Relaxed surfaces of Mg2CuAlSe4 (Pmn21)

Miller indices refer to the conventional cell with roughly a = 8.1 Å, b = 7.0 Å, c = 6.6 Å. A slab's termination, or an adsorbate's site, needn't be the most stable one. Unless it was free, the lattice is the bulk crystal's, which may come from another functional.

A (110) slab (4 Al, 4 Cu, 8 Mg and 16 Se atoms), relaxed in r2SCAN+rVV10:
32
Lattice="6.656 0 0 0 10.7248 0 0 0 23.9934" pbc="T T F"
Se 0.931 2.495 7.138
Se 4.08 10.508 7.538
Cu 3.106 1.912 7.841
Mg 6.392 0.55 8.11
Se 0.735 6.138 8.34
Se 4.336 3.798 8.755
Al 0.124 3.892 8.848
Mg 3.172 6.02 8.837
Al 3.39 9.961 9.714
Se 0.998 9.936 9.831
Mg 0.038 7.633 10.284
Se 4.131 7.743 10.372
Mg 3.379 3.028 11.026
Se 0.797 3.084 11.041
Se 4.282 0.685 11.412
Cu 0.054 0.773 11.421
Cu 3.382 6.89 12.573
Se 0.954 6.978 12.582
Mg 0.051 4.636 12.967
Se 4.125 4.579 12.952
Se 0.803 10.645 13.621
Mg 3.367 0.03 13.71
Se 4.326 8.452 14.162
Al 0.062 8.427 14.279
Al 3.452 3.771 15.145
Mg 6.5 1.643 15.157
Se 1.008 3.865 15.238
Se 4.063 1.525 15.654
Mg 3.064 7.113 15.883
Cu 6.434 5.752 16.152
Se 0.752 7.879 16.455
Se 4.259 5.168 16.856

A (120) slab (8 Al, 8 Cu, 16 Mg and 32 Se atoms), relaxed in r2SCAN+rVV10:
64
Lattice="6.656 0 0 0 17.6644 0 0 0 28.2034" pbc="T T F"
Se 4.053 0.692 7.035
Se 0.92 3.407 7.405
Mg 6.379 1.248 7.737
Cu 3.087 2.637 7.933
Se 4.018 14.711 8.624
Al 3.426 16.994 8.859
Se 1.008 17.103 8.946
Se 4.335 4.176 9.337
Al 0.124 4.204 9.461
Mg 6.287 15.095 9.5
Se 0.735 6.497 9.723
Mg 3.174 6.246 10.15
Se 4.016 11.031 10.218
Cu 3.562 13.397 10.603
Se 4.292 0.3 10.932
Se 1.044 13.542 10.918
Cu 0.067 0.366 10.974
Mg 3.386 2.668 11.193
Mg 6.252 11.496 11.163
Se 0.802 2.725 11.274
Mg 0.026 7.393 12.002
Se 4.115 7.527 12.084
Al 3.356 9.844 12.133
Se 0.97 9.735 12.307
Se 4.39 14.352 12.725
Al 0.128 14.462 12.934
Mg 3.411 16.693 12.944
Se 0.832 16.748 12.991
Mg 0.066 3.698 13.526
Se 4.137 3.704 13.467
Cu 3.352 6.018 13.892
Se 0.925 6.053 13.996
Se 4.254 10.688 14.208
Cu 0.024 10.723 14.312
Se 0.809 13.036 14.736
Mg 3.394 13.043 14.677
Se 4.16 17.657 15.213
Mg 0.083 0.047 15.259
Al 3.456 2.278 15.27
Se 1.062 2.389 15.478
Se 4.298 7.005 15.896
Al 0.028 6.896 16.07
Se 0.787 9.214 16.12
Mg 3.354 9.348 16.201
Se 4.13 14.015 16.929
Mg 2.924 5.245 17.04
Mg 0.058 14.072 17.01
Cu 3.395 16.375 17.229
Se 4.372 3.198 17.285
Se 0.964 16.44 17.272
Cu 0.234 3.344 17.601
Se 0.688 5.71 17.985
Mg 6.502 10.495 18.053
Se 4.063 10.244 18.481
Mg 2.959 1.646 18.704
Al 3.452 12.536 18.742
Se 1.007 12.564 18.866
Se 4.336 17.302 19.257
Al 0.098 17.411 19.344
Se 0.69 2.03 19.579
Cu 6.415 14.104 20.271
Mg 3.051 15.492 20.467
Se 4.248 13.334 20.798
Se 0.725 16.049 21.169

A (010) slab (4 Al, 4 Cu, 8 Mg and 16 Se atoms), relaxed in r2SCAN+rVV10:
32
Lattice="6.656 0 0 0 8.1037 0 0 0 25.9303" pbc="T T F"
Se 3.975 2.003 6.955
Se 3.975 6.101 6.955
Mg 6.25 2.059 7.887
Mg 6.25 6.045 7.887
Al 3.391 0 8.09
Cu 3.539 4.052 8.204
Se 0.974 0 8.258
Se 1.016 4.052 8.517
Se 4.263 0 10.384
Cu 0.034 0 10.487
Se 4.381 4.052 10.533
Al 0.121 4.052 10.738
Mg 3.403 2.008 11.694
Mg 3.403 6.096 11.694
Se 0.823 2.006 11.767
Se 0.823 6.098 11.767
Mg 0.075 2.044 14.236
Se 4.151 2.046 14.163
Mg 0.075 6.06 14.236
Se 4.151 6.058 14.163
Al 3.449 0 15.192
Se 1.053 0 15.397
Cu 3.362 4.052 15.443
Se 0.935 4.052 15.547
Se 4.344 0 17.413
Cu 0.211 0 17.727
Se 4.302 4.052 17.672
Al 0.063 4.052 17.841
Mg 2.922 1.993 18.043
Mg 2.922 6.111 18.043
Se 0.647 2.049 18.975
Se 0.647 6.054 18.975

A (100) slab (4 Al, 4 Cu, 8 Mg and 16 Se atoms), relaxed in r2SCAN+rVV10 with the first 16 atoms held:
32
Lattice="6.656 0 0 0 7.025 0 0 0 28.5187" pbc="T T F"
Se 4.228 1.026 11.212
Cu 6.651 1.132 11.212
Al 3.333 5.838 11.212
Se 0.943 5.918 11.212
Mg 3.319 2.293 13.228
Mg 6.647 4.732 13.248
Se 4.076 4.75 13.221
Se 0.748 2.275 13.255
Se 4.271 1.107 15.264
Al 0.005 1.187 15.264
Cu 3.323 5.893 15.264
Se 0.9 5.999 15.264
Se 0.748 2.275 17.272
Mg 3.319 2.293 17.3
Mg 6.647 4.732 17.28
Se 4.076 4.75 17.307
Se 4.291 1.272 6.945
Se 0.93 6.022 7.044
Al 6.424 0.863 7.716
Cu 3.164 6.391 7.772
Mg 3.385 2.252 9.101
Mg 0.053 4.784 9.086
Se 0.801 2.334 9.239
Se 4.117 4.746 9.235
Se 4.223 1.02 19.34
Al 3.299 5.824 19.326
Cu 0.074 1.302 19.437
Se 0.892 5.922 19.356
Mg 6.437 4.199 20.874
Mg 2.938 2.471 20.977
Se 4.01 4.751 21.327
Se 0.621 2.026 21.647

A (120) slab (8 Al, 8 Cu, 16 Mg and 32 Se atoms), relaxed in r2SCAN+rVV10:
64
Lattice="6.656 0 0 0 17.6644 0 0 0 26.7919" pbc="T T F"
Se 4.253 1.288 7.099
Se 0.706 3.642 7.42
Al 6.412 1.576 7.867
Se 4.094 8.204 7.888
Mg 3.112 3.289 8.07
Se 0.996 10.926 8.351
Se 4.14 15.105 8.375
Mg 6.366 8.838 8.725
Cu 3.181 10.163 8.864
Mg 3.459 17.362 9.021
Se 0.782 17.539 9.067
Cu 6.191 15.401 9.378
Mg 0.025 4.7 9.721
Se 4.129 4.748 9.786
Al 3.384 7.085 9.815
Se 0.995 7 9.928
Se 4.387 11.61 10.362
Al 0.146 11.694 10.402
Mg 3.469 14.005 10.491
Se 0.858 13.97 10.731
Se 4.098 0.886 11.269
Mg 0.023 0.899 11.361
Cu 3.353 3.203 11.524
Se 0.925 3.277 11.648
Se 4.291 7.886 11.88
Cu 0.065 7.919 11.984
Se 0.832 10.245 12.233
Mg 3.403 10.26 12.275
Se 4.111 14.885 12.906
Mg 0.028 14.86 12.976
Al 3.386 17.151 13.111
Se 0.993 17.214 13.246
Se 4.321 4.168 13.546
Al 0.057 4.231 13.681
Mg 3.356 6.523 13.816
Se 0.783 6.497 13.886
Mg 0.075 11.122 14.517
Se 4.16 11.137 14.559
Cu 3.393 13.463 14.808
Se 0.963 13.496 14.912
Se 4.253 0.44 15.144
Cu 0.025 0.514 15.268
Mg 3.351 2.819 15.431
Se 0.77 2.832 15.522
Se 4.186 7.412 16.061
Mg 0.141 7.377 16.301
Al 3.474 9.688 16.389
Se 1.059 9.772 16.429
Se 4.323 14.382 16.864
Al 0.056 14.297 16.977
Se 0.801 16.634 17.006
Mg 3.353 16.682 17.07
Cu 2.863 5.981 17.414
Se 4.11 3.843 17.725
Mg 0.131 4.021 17.771
Cu 6.509 11.219 17.928
Mg 3.038 12.544 18.067
Se 0.812 6.277 18.417
Se 4.324 10.456 18.441
Mg 6.44 0.428 18.722
Al 3.084 2.142 18.925
Se 0.766 13.178 18.904
Se 4.034 0.076 19.372
Se 0.925 2.43 19.693

A (100) slab (4 Al, 4 Cu, 8 Mg and 16 Se atoms), relaxed in r2SCAN+rVV10:
32
Lattice="6.656 0 0 0 7.025 0 0 0 30.5474" pbc="T T F"
Se 4.145 4.688 7.178
Mg 5.826 6.375 7.592
Se 4.306 1.046 8.937
Al 3.423 5.789 9.092
Se 1.033 5.951 9.195
Cu 6.463 0.881 9.885
Mg 3.524 2.276 11.06
Mg 0.003 4.763 11.219
Se 4.098 4.772 11.191
Se 0.916 2.345 11.352
Se 4.356 1.133 13.193
Cu 3.384 5.926 13.223
Al 0.091 1.192 13.302
Se 0.959 5.997 13.259
Se 4.148 4.756 15.238
Se 0.82 2.269 15.309
Mg 3.395 2.292 15.251
Mg 0.067 4.733 15.296
Al 3.419 5.833 17.245
Se 4.287 1.028 17.288
Cu 0.056 1.099 17.324
Se 1.028 5.892 17.354
Se 4.244 4.68 19.195
Mg 3.331 2.262 19.329
Se 0.77 2.253 19.357
Mg 0.196 4.749 19.488
Cu 3.135 6.144 20.663
Se 4.361 1.074 21.352
Al 0.095 1.236 21.455
Se 0.978 5.979 21.611
Mg 2.498 0.65 22.955
Se 0.817 2.337 23.37

A (110) slab (6 Al, 6 Cu, 12 Mg and 24 Se atoms), relaxed in r2SCAN+rVV10 with the first 24 atoms held:
48
Lattice="6.656 0 0 0 10.7248 0 0 0 29.3015" pbc="T T F"
Se 0.748 3.034 11.05
Mg 3.319 3.025 11.081
Se 4.228 0.672 11.445
Cu 6.651 0.742 11.525
Cu 3.323 6.921 12.468
Se 0.9 6.991 12.548
Se 4.076 4.629 12.943
Mg 6.647 4.638 12.912
Se 0.748 10.671 13.727
Mg 3.319 10.703 13.722
Al 0.005 8.441 14.221
Se 4.271 8.388 14.16
Al 3.333 3.824 15.081
Se 0.943 3.877 15.142
Se 4.076 1.594 15.575
Mg 6.647 1.561 15.579
Se 0.748 7.635 16.358
Mg 3.319 7.627 16.39
Se 4.228 5.274 16.753
Cu 6.651 5.343 16.833
Cu 3.323 0.798 17.776
Se 0.9 0.868 17.856
Mg 6.647 9.24 18.22
Se 4.076 9.231 18.252
Se 0.873 2.493 7.13
Se 4.023 10.537 7.541
Cu 3.048 1.94 7.856
Mg 6.35 0.542 8.105
Se 0.69 6.113 8.343
Se 4.288 3.786 8.806
Mg 3.123 6.004 8.847
Al 0.08 3.868 8.865
Al 3.334 9.988 9.715
Se 0.943 9.964 9.864
Mg 6.653 7.647 10.254
Se 4.094 7.767 10.325
Se 0.766 4.498 18.977
Mg 3.325 4.617 19.048
Se 4.271 2.301 19.437
Al 0.006 2.277 19.586
Al 3.408 8.397 20.437
Mg 6.452 6.26 20.455
Se 0.96 8.479 20.495
Se 4.018 6.152 20.958
Mg 3.022 0.998 21.196
Cu 6.376 10.325 21.446
Se 0.695 1.728 21.76
Se 4.201 9.772 22.171
